Relaxed surfaces of Ti3GaC2 (P63/mmc)

Miller indices refer to the conventional cell with roughly a = 3.1 Å, c = 18.1 Å. A slab's termination, or an adsorbate's site, needn't be the most stable one. Unless it was free, the lattice is the bulk crystal's, which may come from another functional.

A (0001) slab with CO added as an adsorbate (C17Ga8OTi24), relaxed in RPBE with the first 24 atoms held:
50
Lattice="6.2154 0 0 -3.1077 5.3827 0 0 0 30.9558" pbc="T T F"
Ga 0 0 6.127
Ga 3.108 0 6.127
Ga -1.554 2.691 6.127
Ga 1.554 2.691 6.127
Ti 1.554 0.897 8.349
Ti 4.662 0.897 8.349
Ti 0 3.588 8.349
Ti 3.108 3.588 8.349
C 0 1.794 9.432
C 3.108 1.794 9.432
C -1.554 4.486 9.432
C 1.554 4.486 9.432
Ti 0 0 10.727
Ti 3.108 0 10.727
Ti -1.554 2.691 10.727
Ti 1.554 2.691 10.727
C 1.554 0.897 12.03
C 4.662 0.897 12.03
C 0 3.588 12.03
C 3.108 3.588 12.03
Ti 0 1.794 13.101
Ti 3.108 1.794 13.101
Ti -1.554 4.486 13.101
Ti 1.554 4.486 13.101
Ga -1.551 2.693 15.357
Ga 1.552 2.691 15.356
Ga -0.001 5.382 15.356
Ga 3.105 5.381 15.356
Ti 0.001 1.798 17.607
Ti 3.11 1.796 17.607
Ti -1.551 4.484 17.607
Ti 1.551 4.484 17.604
C 1.556 0.898 18.677
C 4.659 0.898 18.676
C 0.002 3.589 18.684
C 3.107 3.586 18.676
Ti 3.103 5.38 19.938
Ti 3.101 0.017 19.979
Ti 1.565 2.677 19.979
Ti 4.66 2.69 19.985
C 1.55 4.483 21.225
C -0.001 1.818 21.268
C -1.534 4.473 21.268
C 3.106 1.793 21.388
Ti 0.05 3.617 22.317
Ti 1.429 0.825 22.379
Ti 4.72 0.866 22.353
Ti 3.11 3.654 22.353
C 0.037 0.021 23.635
O 2.04 4.767 24.002

A (0001) slab with CO added as an adsorbate (C17Ga8OTi24), relaxed in RPBE with the first 24 atoms held:
50
Lattice="6.2154 0 0 -3.1077 5.3827 0 0 0 30.9558" pbc="T T F"
Ga 0 0 6.127
Ga 3.108 0 6.127
Ga -1.554 2.691 6.127
Ga 1.554 2.691 6.127
Ti 1.554 0.897 8.349
Ti 4.662 0.897 8.349
Ti 0 3.588 8.349
Ti 3.108 3.588 8.349
C 0 1.794 9.432
C 3.108 1.794 9.432
C -1.554 4.486 9.432
C 1.554 4.486 9.432
Ti 0 0 10.727
Ti 3.108 0 10.727
Ti -1.554 2.691 10.727
Ti 1.554 2.691 10.727
C 1.554 0.897 12.03
C 4.662 0.897 12.03
C 0 3.588 12.03
C 3.108 3.588 12.03
Ti 0 1.794 13.101
Ti 3.108 1.794 13.101
Ti -1.554 4.486 13.101
Ti 1.554 4.486 13.101
Ga 3.111 0.002 15.359
Ga 6.213 0.001 15.357
Ga 1.549 2.688 15.357
Ga 4.661 2.689 15.357
Ti -0.002 1.793 17.602
Ti 3.108 1.789 17.613
Ti -1.55 4.488 17.609
Ti 1.549 4.488 17.613
C 1.557 0.892 18.683
C 4.657 0.894 18.689
C -0.003 3.594 18.683
C 3.106 3.588 18.666
Ti 1.551 2.689 19.958
Ti 4.655 2.696 19.963
Ti -0.001 5.382 20.004
Ti 3.109 5.374 19.963
C 0.015 1.803 21.152
C 3.105 1.807 21.328
C -1.58 4.471 21.349
C 1.563 4.477 21.328
Ti 1.494 0.94 22.341
Ti 4.765 0.957 22.342
Ti 0.007 3.516 22.341
Ti 3.072 3.568 22.326
C -0.157 1.704 23.698
O 0.988 2.364 23.907

A (0001) slab with H added as an adsorbate (C16Ga8HTi24), relaxed in RPBE with the first 24 atoms held:
49
Lattice="6.2154 0 0 -3.1077 5.3827 0 0 0 30.9558" pbc="T T F"
Ga 0 0 6.127
Ga 3.108 0 6.127
Ga -1.554 2.691 6.127
Ga 1.554 2.691 6.127
Ti 1.554 0.897 8.349
Ti 4.662 0.897 8.349
Ti 0 3.588 8.349
Ti 3.108 3.588 8.349
C 0 1.794 9.432
C 3.108 1.794 9.432
C -1.554 4.486 9.432
C 1.554 4.486 9.432
Ti 0 0 10.727
Ti 3.108 0 10.727
Ti -1.554 2.691 10.727
Ti 1.554 2.691 10.727
C 1.554 0.897 12.03
C 4.662 0.897 12.03
C 0 3.588 12.03
C 3.108 3.588 12.03
Ti 0 1.794 13.101
Ti 3.108 1.794 13.101
Ti -1.554 4.486 13.101
Ti 1.554 4.486 13.101
Ga 3.108 0 15.362
Ga 1.557 2.693 15.361
Ga 4.658 2.693 15.361
Ga 3.108 5.379 15.361
Ti 0 1.794 17.62
Ti 3.108 1.796 17.621
Ti -1.556 4.485 17.621
Ti 1.556 4.485 17.621
C 1.553 0.897 18.687
C 4.662 0.897 18.687
C 0 3.588 18.687
C 3.108 3.588 18.697
Ti 0 0.011 19.986
Ti 3.108 0 19.974
Ti -1.544 2.686 19.986
Ti 1.544 2.686 19.986
C 0 1.794 21.336
C 3.108 1.8 21.302
C -1.559 4.483 21.302
C 1.559 4.483 21.302
Ti 1.582 0.881 22.342
Ti 4.633 0.881 22.342
Ti 0 3.621 22.342
Ti 3.108 3.588 22.323
H 3.108 0 23.38

A (0001) slab with H added as an adsorbate (C16Ga8HTi24), relaxed in RPBE with the first 24 atoms held:
49
Lattice="6.2154 0 0 -3.1077 5.3827 0 0 0 30.9558" pbc="T T F"
Ga 0 0 6.127
Ga 3.108 0 6.127
Ga -1.554 2.691 6.127
Ga 1.554 2.691 6.127
Ti 1.554 0.897 8.349
Ti 4.662 0.897 8.349
Ti 0 3.588 8.349
Ti 3.108 3.588 8.349
C 0 1.794 9.432
C 3.108 1.794 9.432
C -1.554 4.486 9.432
C 1.554 4.486 9.432
Ti 0 0 10.727
Ti 3.108 0 10.727
Ti -1.554 2.691 10.727
Ti 1.554 2.691 10.727
C 1.554 0.897 12.03
C 4.662 0.897 12.03
C 0 3.588 12.03
C 3.108 3.588 12.03
Ti 0 1.794 13.101
Ti 3.108 1.794 13.101
Ti -1.554 4.486 13.101
Ti 1.554 4.486 13.101
Ga 0 0.001 15.36
Ga 3.108 0 15.363
Ga -1.553 2.691 15.36
Ga 1.553 2.691 15.36
Ti 0 1.794 17.617
Ti 3.108 1.791 17.621
Ti -1.551 4.487 17.621
Ti 1.551 4.487 17.621
C 1.557 0.895 18.692
C 4.658 0.895 18.692
C 0 3.592 18.692
C 3.108 3.588 18.68
Ti 3.108 0 20.001
Ti 1.557 2.693 19.974
Ti 4.659 2.693 19.974
Ti 3.108 5.379 19.974
C 0 1.794 21.182
C 3.108 1.788 21.356
C -1.548 4.489 21.356
C 1.548 4.489 21.356
Ti 1.48 0.94 22.343
Ti 4.735 0.94 22.343
Ti 0 3.503 22.343
Ti 3.108 3.588 22.338
H 0 1.794 23.555

A (0001) slab with N added as an adsorbate (C16Ga8NTi24), relaxed in RPBE with the first 24 atoms held:
49
Lattice="6.2154 0 0 -3.1077 5.3827 0 0 0 30.9558" pbc="T T F"
Ga 0 0 6.127
Ga 3.108 0 6.127
Ga -1.554 2.691 6.127
Ga 1.554 2.691 6.127
Ti 1.554 0.897 8.349
Ti 4.662 0.897 8.349
Ti 0 3.588 8.349
Ti 3.108 3.588 8.349
C 0 1.794 9.432
C 3.108 1.794 9.432
C -1.554 4.486 9.432
C 1.554 4.486 9.432
Ti 0 0 10.727
Ti 3.108 0 10.727
Ti -1.554 2.691 10.727
Ti 1.554 2.691 10.727
C 1.554 0.897 12.03
C 4.662 0.897 12.03
C 0 3.588 12.03
C 3.108 3.588 12.03
Ti 0 1.794 13.101
Ti 3.108 1.794 13.101
Ti -1.554 4.486 13.101
Ti 1.554 4.486 13.101
Ga 0 0 15.363
Ga 3.108 0 15.361
Ga -1.554 2.691 15.361
Ga 1.554 2.691 15.361
Ti 0 1.799 17.614
Ti 3.108 1.794 17.614
Ti -1.55 4.483 17.614
Ti 1.55 4.483 17.614
C 1.558 0.899 18.689
C 4.658 0.899 18.689
C 0 3.588 18.694
C 3.108 3.584 18.689
Ti 0 0 19.935
Ti 3.108 0.023 19.992
Ti 1.574 2.68 19.992
Ti 4.641 2.68 19.992
C 0 1.804 21.266
C -1.545 4.481 21.266
C 1.545 4.481 21.266
C 3.108 1.794 21.4
Ti 0 3.588 22.286
Ti 1.443 0.833 22.408
Ti 4.772 0.833 22.408
Ti 3.108 3.717 22.408
N 0 0 23.458

A (0001) slab with N added as an adsorbate (C16Ga8NTi24), relaxed in RPBE with the first 24 atoms held:
49
Lattice="6.2154 0 0 -3.1077 5.3827 0 0 0 30.9558" pbc="T T F"
Ga 0 0 6.127
Ga 3.108 0 6.127
Ga -1.554 2.691 6.127
Ga 1.554 2.691 6.127
Ti 1.554 0.897 8.349
Ti 4.662 0.897 8.349
Ti 0 3.588 8.349
Ti 3.108 3.588 8.349
C 0 1.794 9.432
C 3.108 1.794 9.432
C -1.554 4.486 9.432
C 1.554 4.486 9.432
Ti 0 0 10.727
Ti 3.108 0 10.727
Ti -1.554 2.691 10.727
Ti 1.554 2.691 10.727
C 1.554 0.897 12.03
C 4.662 0.897 12.03
C 0 3.588 12.03
C 3.108 3.588 12.03
Ti 0 1.794 13.101
Ti 3.108 1.794 13.101
Ti -1.554 4.486 13.101
Ti 1.554 4.486 13.101
Ga 3.108 0 15.364
Ga -1.554 2.692 15.36
Ga 1.554 2.692 15.36
Ga -3.108 5.382 15.36
Ti 0 1.794 17.599
Ti 3.108 1.785 17.62
Ti -1.545 4.49 17.62
Ti 1.545 4.49 17.62
C 1.558 0.895 18.69
C 4.658 0.895 18.69
C 0 3.593 18.69
C 3.108 3.588 18.666
Ti 0 0.003 19.964
Ti 3.108 0 20.046
Ti -1.551 2.69 19.964
Ti 1.551 2.69 19.964
C 0 1.794 21.086
C 3.108 1.809 21.363
C -1.567 4.478 21.363
C 1.567 4.478 21.363
Ti 3.108 3.588 22.306
Ti 1.431 0.968 22.385
Ti 4.784 0.968 22.385
Ti 0 3.447 22.385
N 0 1.794 23.508
